Relaxed crystal structures

ScV2O6 (P-1), relaxed in r2SCAN+U:
{"group": "P-1", "cell": {"a": 5.031, "b": 6.534, "c": 7.114, "alpha": 105.87, "beta": 110.59, "gamma": 99.5}, "sites": [["Sc", "1a", 0, 0, 0], ["Sc", "1b", 0, 0, 0.5], ["V", "2i", 0.2667, 0.6387, 0.226], ["V", "2i", 0.2742, 0.6301, 0.7252], ["O", "2i", 0.1596, 0.58, 0.4268], ["O", "2i", 0.1723, 0.5788, 0.9454], ["O", "2i", 0.1764, 0.8891, 0.7657], ["O", "2i", 0.2017, 0.8949, 0.2739], ["O", "2i", 0.346, 0.2953, 0.1611], ["O", "2i", 0.3533, 0.2966, 0.6612]]}
